Relaxed structures: P-3m1 Tm2O2S(01-11) on Cmc21 Y3GaO6(110)

3 cells of Tm2O2S(01-11) on 2 of Y3GaO6(110), with [10-1-1] along [1-12]; the film is strained by −2.1% and −2.9% in the plane and +2.3% along its normal. The learned potential PET-MAD placed the film on the substrate, for up to three pairs of terminations. DFT then relaxed up to 6 Å on each side of the interface, with the rest of the substrate held and the rest of the film rigid, and the same atoms of each slab alone.

The interface (12 Ga, 114 O, 21 S, 42 Tm and 36 Y atoms), relaxed in r2SCAN+rVV10:
225
Lattice="5.3959 7.0733 0 -5.3959 7.0733 0 0 0 56" pbc="T T F"
O -3.883 6.768 7.4
O 1.513 6.768 7.4
O 1.373 2.819 7.642
O 1.373 9.892 7.642
Y -3.14 4.748 7.681
Y 2.256 4.748 7.681
Ga -3.191 8.328 8.132
Ga 2.205 8.328 8.132
O -1.404 8.451 8.462
O 3.992 8.451 8.462
O -1.466 4.736 8.945
O -1.466 11.809 8.945
Y -0.22 6.663 9.056
Y -0.22 13.736 9.056
O 1.176 4.93 9.503
O 1.176 12.003 9.503
Y -0.043 3.001 9.59
Y -0.043 10.075 9.59
O -4.128 8.162 9.821
O 1.268 8.162 9.821
O -1.402 6.801 10.954
O 3.993 6.801 10.954
Y -2.706 4.803 11.117
Y 2.69 4.803 11.117
O -1.479 2.923 11.327
O -1.479 9.997 11.327
O 1.214 3.186 11.626
O 1.214 10.259 11.626
Y -2.96 8.413 11.727
Y 2.436 8.413 11.727
O -4 6.394 12.342
O 1.395 6.394 12.342
Ga -0.419 6.576 12.504
Ga 4.977 6.576 12.504
O -1.387 5.096 13.108
O -1.387 12.169 13.108
Y -0.25 3.146 13.231
Y -0.25 10.22 13.231
O -1.195 7.91 13.568
O 4.201 7.91 13.568
O -3.893 8.586 14.106
O 1.503 8.586 14.106
Y -2.948 6.276 14.443
Y 2.447 6.276 14.443
O 1.31 4.327 14.566
O 1.31 11.4 14.566
Ga -3.117 9.92 15.17
Ga 2.279 9.92 15.17
O -1.296 3.04 15.324
O -1.296 10.113 15.324
Y -0.25 1.023 15.894
Y -0.25 8.097 15.894
O -1.478 6.235 16.062
O 3.918 6.235 16.062
O -4.176 6.527 16.295
O 1.22 6.527 16.295
Y 0 4.613 16.578
Y 0 11.686 16.578
O 1.31 2.587 16.748
O 1.31 9.661 16.748
O -1.387 8.41 17.822
O 4.008 8.41 17.822
Y -2.698 6.385 17.991
Y 2.698 6.385 17.991
O -1.478 4.471 18.275
O -1.478 11.544 18.275
O 1.22 4.762 18.507
O 1.22 11.836 18.507
Y -2.948 9.974 18.676
Y 2.447 9.974 18.676
O -3.994 7.958 19.246
O 1.402 7.958 19.246
Ga -0.419 1.077 19.4
Ga -0.419 8.151 19.4
O -1.387 6.67 20.004
O 4.008 6.67 20.004
Y -0.25 4.721 20.127
Y -0.25 11.794 20.127
O -1.195 2.412 20.464
O -1.195 9.485 20.464
O 1.503 3.087 21.002
O 1.503 10.16 21.002
Y -2.948 7.851 21.338
Y 2.447 7.851 21.338
O -4.085 5.902 21.462
O 1.31 5.902 21.462
Ga -3.117 4.423 22.027
Ga 2.271 4.401 22.068
O -1.301 4.57 22.243
O -1.315 11.691 22.245
O -1.454 7.789 22.942
Y -0.276 9.682 22.866
Y -0.26 2.622 22.966
O 3.908 7.875 22.987
O -4.151 8.108 23.248
O 1.223 8.107 23.174
Y 0.054 6.178 23.419
Y -0.031 13.303 23.461
O 1.233 11.272 23.555
O 1.35 4.151 23.683
O -1.555 9.876 24.832
O -1.557 5.881 24.935
Y -2.587 7.818 24.854
Y 2.628 8.01 24.931
O -1.313 2.8 25.048
O 3.868 6.115 25.136
O 1.201 6.338 25.412
Y -3.101 4.336 25.481
O -4.192 6.354 25.473
Y 2.488 4.475 25.632
O 1.268 9.485 25.893
Ga -0.458 9.614 26.433
Y -0.421 5.99 26.794
Ga -0.774 2.894 26.94
O -1.265 8.026 26.895
O 0.81 3.919 27.033
Y -0.346 13.392 26.959
O -0.829 11.242 27.2
O -1.955 4.32 27.365
O 4.12 8.246 27.395
O 3.075 5.838 28.692
O -4.286 5.939 28.745
O -0.487 5.9 28.99
Tm -2.397 4.837 29.478
S 1.233 9.768 29.549
Tm 1.305 4.809 29.559
Tm -0.615 11.768 29.561
Tm 3.102 7.757 29.702
S -2.396 9.74 29.696
S -0.522 2.77 29.791
Tm -4.19 7.744 30.018
Tm -0.547 7.777 30.006
O 4.785 6.726 30.628
O -2.397 6.756 30.634
O 1.343 6.793 30.612
O -2.379 4.354 31.728
O 1.265 4.374 31.745
O -0.563 11.391 31.747
Tm -0.566 3.388 32.488
Tm -2.366 10.432 32.502
Tm 1.253 10.428 32.491
S 3.051 8.39 32.645
S -4.166 8.361 32.676
S -0.559 8.356 32.656
Tm -2.366 6.282 32.793
Tm 1.272 6.32 32.769
Tm -0.579 13.37 32.783
O -0.551 5.333 33.529
O 3.043 5.318 33.544
O 1.228 12.388 33.535
O -0.558 2.929 34.683
O -2.357 10.002 34.683
O 1.24 10.002 34.683
Tm 1.24 1.948 35.446
Tm -0.558 9.021 35.446
Tm 3.039 9.021 35.446
S -2.357 6.961 35.578
S 1.241 6.961 35.578
S 4.838 6.961 35.578
Tm -0.558 4.9 35.709
Tm 3.039 4.9 35.709
Tm 1.24 11.974 35.709
O -2.357 3.919 36.472
O 1.24 3.919 36.472
O -0.558 10.993 36.472
O -4.155 8.607 37.624
O -0.558 8.607 37.624
O 3.039 8.607 37.624
Tm -2.357 7.626 38.388
Tm 1.24 7.626 38.388
Tm 4.838 7.626 38.388
S -4.155 5.566 38.519
S -0.558 5.566 38.519
S 3.039 5.566 38.519
Tm -2.357 3.505 38.65
Tm 1.24 3.505 38.65
Tm -0.558 10.578 38.65
O -0.558 2.524 39.413
O -2.357 9.598 39.413
O 1.24 9.598 39.413
O -2.357 7.212 40.565
O 1.24 7.212 40.565
O 4.838 7.212 40.565
Tm -4.155 6.231 41.329
Tm -0.558 6.231 41.329
Tm 3.039 6.231 41.329
S -2.357 4.171 41.46
S 1.241 4.171 41.46
S -0.558 11.244 41.46
Tm -0.558 2.11 41.591
Tm -2.357 9.183 41.591
Tm 1.24 9.183 41.591
O -4.155 8.203 42.355
O -0.558 8.203 42.355
O 3.039 8.203 42.355
O -4.154 5.816 43.557
O -0.557 5.816 43.557
O 3.041 5.816 43.557
Tm -2.355 4.804 44.321
Tm 1.242 4.804 44.321
Tm -0.557 11.877 44.321
S -0.557 2.737 44.462
S -2.356 9.81 44.462
S 1.241 9.81 44.462
Tm -4.155 7.767 44.645
Tm -0.558 7.767 44.645
Tm 3.039 7.767 44.645
O -2.356 6.773 45.45
O 1.241 6.773 45.45
O 4.839 6.773 45.45
O -2.356 4.331 46.487
O 1.241 4.331 46.487
O -0.557 11.404 46.487
Tm -0.559 3.349 47.277
Tm -2.357 10.423 47.277
Tm 1.24 10.423 47.277
Tm -2.357 6.252 47.672
Tm 1.24 6.252 47.672
S -4.154 8.41 47.728
S -0.557 8.41 47.728
S 3.04 8.41 47.728
Tm -0.558 13.325 47.672
O -0.558 5.213 48.37
O 3.039 5.213 48.37
O 1.241 12.286 48.37

The strained slab of P-3m1 Tm2O2S(01-11) alone (42 O, 21 S and 42 Tm atoms), relaxed in r2SCAN+rVV10:
105
Lattice="5.3959 7.0733 0 -5.3959 7.0733 0 0 0 33.6" pbc="T T F"
O -4.158 5.865 7.191
O -0.561 5.865 7.191
O 3.037 5.865 7.191
S -0.561 2.687 7.794
Tm -2.359 4.87 7.842
Tm 1.238 4.87 7.842
S -2.359 9.76 7.794
S 1.238 9.76 7.794
Tm -0.561 11.943 7.842
Tm -4.158 7.736 8.228
Tm -0.561 7.736 8.228
Tm 3.036 7.736 8.228
O -2.359 6.777 8.972
O 1.238 6.777 8.972
O 4.835 6.777 8.972
O -2.359 4.341 10.002
O 1.238 4.341 10.002
O -0.561 11.414 10.002
Tm -0.561 3.357 10.753
Tm -2.359 10.43 10.753
Tm 1.238 10.43 10.752
S -4.158 8.372 10.943
S -0.561 8.372 10.943
S 3.036 8.372 10.943
Tm -2.359 6.293 11.086
Tm 1.238 6.293 11.086
Tm -0.561 13.366 11.086
O -0.561 5.302 11.813
O 3.037 5.302 11.813
O 1.238 12.376 11.813
O -0.561 2.92 12.965
O -2.36 9.993 12.965
O 1.238 9.993 12.965
Tm 1.238 1.939 13.729
Tm -0.561 9.012 13.729
Tm 3.036 9.012 13.729
S -2.359 6.952 13.86
S 1.238 6.952 13.86
S 4.835 6.952 13.86
Tm -0.561 4.891 13.991
Tm 3.036 4.891 13.991
Tm 1.238 11.964 13.991
O -2.36 3.91 14.754
O 1.238 3.91 14.754
O -0.561 10.984 14.754
O -4.158 8.598 15.906
O -0.561 8.598 15.906
O 3.036 8.598 15.906
Tm -2.36 7.617 16.67
Tm 1.238 7.617 16.67
Tm 4.835 7.617 16.67
S -4.158 5.557 16.801
S -0.561 5.557 16.801
S 3.037 5.557 16.801
Tm -2.359 3.496 16.932
Tm 1.238 3.496 16.932
Tm -0.561 10.569 16.932
O -0.561 2.515 17.696
O -2.36 9.589 17.696
O 1.238 9.589 17.696
O -2.36 7.203 18.848
O 1.238 7.203 18.848
O 4.835 7.203 18.848
Tm -4.158 6.222 19.611
Tm -0.561 6.222 19.611
Tm 3.036 6.222 19.611
S -2.359 4.162 19.742
S 1.238 4.162 19.742
S -0.561 11.235 19.742
Tm -0.561 2.101 19.873
Tm -2.359 9.174 19.873
Tm 1.238 9.174 19.873
O -4.158 8.193 20.637
O -0.561 8.193 20.637
O 3.036 8.193 20.637
O -4.157 5.807 21.839
O -0.559 5.807 21.839
O 3.038 5.807 21.839
Tm -2.358 4.794 22.604
Tm 1.239 4.794 22.604
Tm -0.559 11.868 22.604
S -0.56 2.728 22.744
S -2.359 9.801 22.744
S 1.239 9.801 22.744
Tm -4.158 7.758 22.927
Tm -0.561 7.758 22.927
Tm 3.037 7.758 22.927
O -2.358 6.764 23.732
O 1.239 6.764 23.732
O 4.836 6.764 23.732
O -2.359 4.322 24.769
O 1.239 4.322 24.769
O -0.56 11.395 24.769
Tm -0.562 3.34 25.559
Tm -2.36 10.413 25.559
Tm 1.237 10.413 25.559
Tm -2.359 6.243 25.954
Tm 1.238 6.243 25.954
S -4.157 8.401 26.01
S -0.56 8.401 26.01
S 3.038 8.401 26.01
Tm -0.561 13.316 25.954
O -0.561 5.204 26.652
O 3.037 5.204 26.652
O 1.238 12.277 26.652
